Relaxed point defects in CuZn14Ga3Al6V7TaN32 (P1)

Each is one defect in a periodic cell, named by the atoms that it adds and removes. Nearby atoms may have rearranged, and its site needn't be the most stable one. Unless it was free, the lattice is the bulk crystal's, which may come from another functional.

Li in place of one Zn atom (Al12Cu2Ga6LiN64Ta2V14Zn27, charge +1), loosely relaxed in r2SCAN:
128
Lattice="-8.411 -0.0181 5.1656 8.4426 -0.0175 5.1672 -2.5452 16.6552 -0.0034" pbc="T T T"
N -3.099 12.137 1.787
N -2.36 0.75 1.934
N -1.794 3.873 1.86
N -1.393 7.125 1.883
N -2.635 15.374 1.903
N -4.24 6.196 2.049
N -3.555 9.124 2.04
N -0.663 10.372 2.026
N 0.035 13.302 2.022
N 0.583 1.922 2.08
N 1.288 5.071 2.061
N -5.531 14.467 2.051
V -4.306 15.727 2.501
Zn 1.213 0.072 2.6
Ga -4.171 1.095 2.572
Ga -1.237 2.184 2.616
Ta 1.831 3.305 2.62
Zn -3.579 4.377 2.618
Zn -0.654 5.389 2.601
Al 2.402 6.479 2.589
V -3.029 7.466 2.586
Zn -0.055 8.512 2.581
Zn -5.489 9.516 2.576
Al -2.456 10.557 2.57
V 0.548 11.624 2.568
Zn -4.901 12.609 2.595
Zn -1.906 13.594 2.557
Al 1.13 14.713 2.566
N -4.213 15.886 4.262
N -2.904 7.443 4.392
N 5.521 7.455 4.391
N -7.752 11.608 4.372
N 0.664 11.611 4.376
N 4.179 15.716 4.42
N -4.303 1.117 4.533
N 4.049 1.15 4.55
N -6.055 6.558 4.476
N 2.367 6.557 4.475
N -2.489 10.666 4.452
N -7.428 14.88 4.455
N 1.059 14.856 4.461
N 1.324 0.034 4.64
N -7.116 0.053 4.629
N -1.268 2.258 4.593
N -6.449 3.279 4.556
N 1.962 3.291 4.559
N -0.762 5.301 4.639
N -8.407 8.37 4.62
N 0.018 8.356 4.62
N -5.611 9.484 4.615
N 2.814 9.489 4.613
N -4.805 12.465 4.603
N 3.588 12.504 4.6
N -2.034 13.601 4.58
N -3.535 4.194 4.651
N 4.88 4.205 4.651
Cu 6.071 0.817 5.079
Zn -9.062 10.231 5.148
Zn -0.64 10.223 5.15
Al -6.084 11.226 5.147
Al 2.33 11.222 5.145
V -3.124 12.226 5.147
V 5.316 12.225 5.146
Li -5.502 14.382 5.098
Ga 5.934 15.336 5.141
Ga -2.541 15.361 5.136
V -7.927 16.409 5.145
Zn -7.798 1.859 5.213
Zn 0.625 1.858 5.192
Al -4.731 2.859 5.181
Al 3.678 2.889 5.197
V -1.816 3.92 5.205
V 6.615 3.966 5.217
Zn -7.238 5.071 5.188
Zn 1.184 5.076 5.196
Zn -4.204 6.073 5.172
Zn 4.222 6.079 5.171
Al -1.238 7.065 5.16
Al 7.189 7.087 5.166
V -6.676 8.12 5.167
V 1.749 8.119 5.167
Zn -3.675 9.165 5.155
Zn 4.744 9.162 5.163
Zn -8.511 13.303 5.155
Zn -0.116 13.304 5.152
Zn 2.908 14.321 5.171
V 0.493 16.408 5.16
Cu -2.288 0.654 5.348
N -1.789 3.907 7.002
N -1.377 7.112 7.042
N -6.65 8.028 6.976
N 1.776 8.022 6.975
N 2.192 11.245 7.029
N -6.232 11.254 7.032
N -3.094 12.124 6.965
N -7.868 16.344 7.013
N 0.557 16.337 7.01
N -4.805 2.827 7.069
N 3.643 2.807 7.083
N -2.665 15.397 7.085
N 0.602 1.92 7.225
N 1.311 5.048 7.232
N -4.227 6.184 7.214
N -3.538 9.11 7.204
N -0.65 10.353 7.196
N 0.036 13.281 7.185
N -5.485 14.521 7.235
N -2.376 0.82 7.307
V -3.013 7.452 7.749
Zn -0.039 8.495 7.747
Zn -5.47 9.503 7.739
Al -2.443 10.546 7.732
V 0.562 11.603 7.734
Zn -4.891 12.629 7.713
Zn -1.904 13.584 7.71
Zn 1.226 0.075 7.766
Ga -4.223 1.114 7.766
Ga -1.19 2.262 7.802
Ta 1.865 3.278 7.788
Zn -3.579 4.364 7.789
Zn -0.622 5.399 7.783
Al 2.423 6.459 7.759
Al 1.131 14.68 7.755
V -4.313 15.725 7.771
N -2.487 10.65 9.619
N -1.186 2.386 9.732
N -1.995 13.549 9.742
N -0.734 5.324 9.815

Li in place of one Zn atom (Al12Cu2Ga6LiN64Ta2V14Zn27, atomic moments summing to 0.8 μB), loosely relaxed in r2SCAN:
128
Lattice="-8.411 -0.0181 5.1656 8.4426 -0.0175 5.1672 -2.5452 16.6552 -0.0034" pbc="T T T"
N -0.608 2.328 0.396
N 0.264 2.113 1.665
N -3.108 12.147 1.799
N 0.49 16.363 1.836
N -1.875 3.971 1.939
N -1.394 7.14 1.885
N -2.684 15.408 1.898
N -2.43 0.768 2.041
N 1.31 5.08 2.047
N -4.254 6.22 2.038
N -3.557 9.136 2.042
N -0.669 10.369 2.027
N 0.007 13.295 2.015
Zn 1.144 0.128 2.496
Ga -4.241 1.109 2.535
Ta 1.718 3.276 2.483
Zn -3.67 4.387 2.627
Zn -0.664 5.412 2.642
Al 2.424 6.476 2.597
V -3.032 7.472 2.586
Zn -0.052 8.509 2.581
Zn -5.487 9.526 2.576
Al -2.461 10.566 2.569
V 0.538 11.624 2.565
Zn -4.915 12.647 2.572
Zn -1.932 13.631 2.552
Al 1.095 14.711 2.559
V -4.354 15.759 2.57
Ga -1.407 2.254 2.703
N -4.245 15.751 4.346
N 1.906 3.221 4.435
N 5.524 7.431 4.4
N -2.9 7.453 4.395
N -7.767 11.596 4.373
N 0.662 11.608 4.373
N -7.318 14.801 4.441
N 1.041 14.856 4.443
N 4.189 15.806 4.36
N -4.381 1.135 4.488
N 4.127 1.112 4.535
N -6.373 3.368 4.487
N 2.389 6.548 4.481
N -6.048 6.581 4.461
N -2.502 10.675 4.454
N 1.305 0.081 4.555
N -1.243 2.352 4.597
N 4.929 4.114 4.643
N -8.411 8.355 4.624
N 0.024 8.36 4.621
N -5.611 9.498 4.616
N 2.815 9.496 4.613
N -4.837 12.51 4.61
N 3.578 12.528 4.615
N -2.025 13.586 4.585
N -9.568 16.52 4.562
N -3.533 4.21 4.654
N -0.741 5.331 4.662
Li -7.424 1.734 4.829
Cu 6.285 1.128 5.108
Al 3.656 2.858 5.115
Zn -9.076 10.215 5.147
Zn -0.639 10.219 5.148
Al -6.099 11.228 5.147
Al 2.328 11.231 5.148
Zn -8.53 13.307 5.137
Zn 2.934 14.414 5.138
Ga -2.53 15.378 5.124
Ga 5.885 15.351 5.137
V -7.905 16.373 5.125
V 0.487 16.422 5.118
Cu -2.437 0.791 5.211
Al -4.724 2.874 5.158
V -1.811 3.939 5.234
Zn 1.194 5.034 5.153
Zn -7.223 5.063 5.156
Zn 4.265 5.989 5.16
Zn -4.201 6.068 5.17
Al 7.195 7.047 5.17
Al -1.232 7.066 5.172
V -6.675 8.122 5.166
V 1.758 8.115 5.161
Zn 4.745 9.142 5.163
Zn -3.679 9.16 5.164
V -3.112 12.233 5.151
V 5.304 12.224 5.154
Zn -0.108 13.304 5.151
Zn -5.48 14.371 5.165
Zn 0.571 1.854 5.271
V 6.715 3.871 5.301
N -4.875 2.795 7.043
N 3.584 2.81 7.008
N -1.801 3.865 7.047
N -6.645 8.019 6.978
N 1.772 8.043 6.968
N -6.239 11.251 7.031
N 2.188 11.253 7.032
N -3.097 12.119 6.961
N 0.523 16.321 6.963
N -1.376 7.105 7.057
N -2.66 15.37 7.06
N -2.401 0.733 7.198
N 1.296 5.073 7.194
N -4.216 6.172 7.216
N -3.539 9.105 7.21
N -0.657 10.347 7.193
N 0.027 13.271 7.184
N -5.53 14.474 7.207
N 2.903 14.477 7.174
N 0.539 1.901 7.343
Zn 1.203 0.044 7.741
Ga -4.207 1.087 7.738
Al 2.408 6.47 7.738
Zn -5.472 9.501 7.738
Al -2.448 10.54 7.736
V 0.554 11.598 7.734
Zn -4.9 12.622 7.744
Zn -1.915 13.599 7.717
Al 1.129 14.678 7.726
V -4.321 15.73 7.742
Ta 1.84 3.299 7.769
Zn -3.601 4.323 7.804
Zn -0.646 5.355 7.796
V -3.011 7.44 7.759
Zn -0.044 8.487 7.752
Ga -1.308 2.178 7.906
N -2.499 10.646 9.622
N -0.712 5.287 9.842
N -2.018 13.541 9.752

Li in place of one Zn atom (Al24Cu4Ga12LiN128Ta4V28Zn55, charge -1), loosely relaxed in r2SCAN:
256
Lattice="-8.3952 -0.0359 10.332 8.4585 -0.0353 10.3336 -2.5452 16.6552 -0.0034" pbc="T T T"
N -1.812 3.892 1.827
N -3.106 12.142 1.812
N -1.401 7.134 1.868
N -0.673 10.368 2.037
N -2.653 15.392 1.95
N 0.592 1.944 2.068
Zn 1.213 0.121 2.575
Ga -1.222 2.222 2.572
Zn -0.655 5.373 2.58
V -3.033 7.471 2.578
Zn -0.059 8.501 2.576
Al -2.463 10.563 2.577
Zn -1.918 13.621 2.58
V -4.322 15.743 2.6
N -2.91 7.454 4.385
N 0.664 11.605 4.384
N -4.235 15.747 4.378
N -1.243 2.374 4.525
N 1.963 3.284 4.53
N 2.366 6.568 4.462
N -2.505 10.672 4.463
N 1.061 14.841 4.463
N 1.321 0.03 4.635
N -3.572 4.206 4.622
N -0.754 5.339 4.616
N 0.012 8.367 4.619
N -4.843 12.519 4.629
N -2.025 13.577 4.614
Al -1.242 7.064 5.149
V 0.499 16.416 5.148
Cu -2.394 0.832 5.207
Zn 0.602 1.863 5.157
Al 3.674 2.874 5.159
V -1.823 3.937 5.167
Zn 1.173 5.053 5.159
Zn -4.208 6.062 5.159
V 1.747 8.12 5.158
Zn -3.68 9.158 5.164
Zn -0.643 10.223 5.157
Al 2.329 11.23 5.158
V -3.115 12.231 5.168
Zn -0.098 13.309 5.165
Zn -5.499 14.391 5.178
Ga -2.53 15.369 5.172
N -1.785 3.871 6.981
N -1.381 7.111 7.036
N -6.652 8.027 6.966
N 1.774 8.024 6.966
N -6.235 11.249 7.042
N 2.191 11.249 7.043
N -3.089 12.124 6.976
N -7.873 16.338 7.004
N 0.555 16.343 7.006
N -4.8 2.809 7.058
N 3.625 2.81 7.051
N -2.633 15.373 7.108
N -2.358 0.743 7.219
N 0.597 1.914 7.2
N 1.313 5.048 7.202
N -4.23 6.188 7.208
N 4.199 6.19 7.2
N -3.543 9.117 7.207
N -0.655 10.351 7.202
N 0.036 13.278 7.202
N -5.516 14.468 7.21
N 2.911 14.469 7.214
Ga -4.168 1.096 7.746
Ga 4.266 1.095 7.738
Al -6.016 6.452 7.745
Al 2.416 6.452 7.738
V -3.016 7.449 7.744
Zn -0.043 8.484 7.743
Zn -5.473 9.499 7.745
Zn 2.953 9.498 7.743
Al -2.446 10.544 7.743
V -7.87 11.602 7.743
V 0.557 11.604 7.744
Zn -1.904 13.601 7.748
Al 1.135 14.695 7.741
Zn 1.227 0.081 7.764
Ga -1.225 2.197 7.757
Ta -6.573 3.278 7.785
Ta 1.848 3.271 7.76
Zn -3.571 4.34 7.762
Zn 4.86 4.345 7.763
Zn -0.634 5.359 7.752
Zn -4.895 12.625 7.759
Zn 3.532 12.626 7.76
Al -7.294 14.69 7.75
V -4.305 15.724 7.764
N -2.895 7.433 9.549
N 5.531 7.44 9.547
N -7.748 11.585 9.548
N 0.678 11.588 9.549
N -4.213 15.728 9.539
N 4.212 15.733 9.547
N -6.045 6.555 9.632
N 2.378 6.553 9.626
N -2.489 10.652 9.629
N 5.936 10.653 9.629
N -7.332 14.807 9.627
N 1.076 14.827 9.625
N -4.339 1.116 9.687
N 4.072 1.118 9.69
N -1.21 2.353 9.689
N 7.14 2.381 9.703
N -6.425 3.292 9.683
N 1.971 3.259 9.688
N 1.332 0.015 9.8
N -3.534 4.184 9.79
N 4.851 4.205 9.784
N -0.73 5.325 9.782
N -8.399 8.352 9.785
N 0.026 8.353 9.784
N -5.595 9.483 9.782
N 2.828 9.483 9.783
N -4.823 12.498 9.797
N 3.597 12.502 9.797
N -2.006 13.559 9.781
N -9.597 16.61 9.796
Li -7.816 1.843 10.339
Zn 0.615 1.837 10.343
Al -4.739 2.85 10.326
Al 3.693 2.861 10.328
V -1.796 3.919 10.337
V 6.612 3.927 10.337
Zn -7.245 5.017 10.331
Zn 1.192 5.041 10.332
Zn -4.195 6.034 10.321
Zn 4.234 6.047 10.325
Al -1.225 7.049 10.315
Al 7.202 7.046 10.314
V -6.664 8.104 10.327
V 1.761 8.105 10.325
Zn -3.665 9.138 10.329
Zn 4.763 9.142 10.33
Zn -9.056 10.205 10.324
Zn -0.629 10.207 10.325
Al -6.083 11.211 10.323
Al 2.343 11.213 10.324
V -3.097 12.211 10.335
V 5.326 12.212 10.337
Zn -8.506 13.298 10.326
Zn -0.081 13.293 10.332
Zn -5.484 14.376 10.345
Zn 2.947 14.376 10.345
Ga -2.514 15.347 10.344
Ga 5.92 15.357 10.349
V -7.913 16.389 10.315
V 0.515 16.398 10.317
Cu -2.375 0.812 10.374
Cu 6.055 0.826 10.38
N -6.636 8.009 12.135
N 1.788 8.008 12.133
N -3.073 12.105 12.143
N -4.774 2.789 12.217
N 3.637 2.792 12.219
N -1.762 3.852 12.15
N -1.365 7.093 12.201
N -6.22 11.23 12.208
N 2.205 11.23 12.209
N -7.857 16.315 12.178
N 0.569 16.324 12.174
N -2.616 15.355 12.279
N -2.337 0.723 12.389
N 6.085 0.725 12.392
N 0.614 1.894 12.371
N -7.109 5.034 12.371
N 1.33 5.031 12.371
N -4.213 6.168 12.37
N 4.212 6.177 12.373
N -3.527 9.099 12.372
N 4.897 9.103 12.374
N -0.64 10.332 12.37
N -8.374 13.257 12.368
N 0.052 13.26 12.368
N -5.496 14.448 12.383
N 2.925 14.45 12.378
Zn 1.241 0.062 12.941
Ga -4.154 1.072 12.894
Ga 4.28 1.079 12.908
Ga -1.208 2.178 12.931
Ta -6.562 3.246 12.919
Ta 1.862 3.252 12.937
Zn -3.554 4.318 12.919
Zn 4.874 4.331 12.927
Zn -0.617 5.344 12.921
Al -6.002 6.43 12.903
Al 2.43 6.437 12.909
V -3.001 7.43 12.908
Zn -0.028 8.466 12.91
Zn -5.458 9.479 12.909
Zn 2.968 9.48 12.911
Al -2.432 10.525 12.91
V -7.855 11.585 12.91
V 0.572 11.586 12.911
Zn -4.879 12.604 12.924
Zn 3.547 12.607 12.924
Zn -1.888 13.582 12.917
Al -7.276 14.675 12.909
Al 1.15 14.676 12.909
V -4.288 15.705 12.935
N -2.878 7.417 14.713
N 0.695 11.57 14.716
N -4.199 15.713 14.712
N 2.396 6.533 14.796
N -2.474 10.637 14.795
N 1.089 14.808 14.792
N -4.332 1.098 14.852
N 4.089 1.102 14.858
N -1.196 2.334 14.861
N 1.989 3.242 14.867
N -0.718 5.306 14.948
N -5.581 9.464 14.949
N -1.993 13.545 14.949
N 1.346 0.003 14.974
N -3.529 4.168 14.95
N 0.043 8.333 14.951
N 2.845 9.465 14.951
N -4.811 12.483 14.964
Cu -2.362 0.795 15.548
Zn 0.627 1.822 15.543
Al 3.707 2.838 15.509
V -1.786 3.902 15.502
Zn 1.206 5.024 15.509
Zn -4.175 6.022 15.485
Al -1.21 7.031 15.483
V 1.778 8.087 15.494
Zn -3.648 9.122 15.495
Zn -0.613 10.188 15.492
Al 2.361 11.195 15.492
V -3.083 12.196 15.502
Zn -0.067 13.274 15.5
Zn -5.465 14.357 15.512
Ga -2.498 15.334 15.518
V 0.531 16.379 15.488
N -1.752 3.837 17.308
N -3.057 12.09 17.309
N -1.351 7.078 17.367
N 1.343 5.018 17.536
N -3.513 9.085 17.537
N -0.625 10.314 17.535
N 0.065 13.24 17.534
N -2.602 15.34 17.45
N -2.321 0.712 17.558
N 0.626 1.877 17.568
Zn 1.256 0.055 18.134
Ga -1.187 2.169 18.127
Zn -0.599 5.326 18.091
V -2.985 7.417 18.074
Zn -0.012 8.448 18.079
Al -2.415 10.509 18.076
Zn -1.872 13.568 18.088
V -4.273 15.692 18.104
N -0.703 5.293 20.108
N -1.982 13.518 20.118
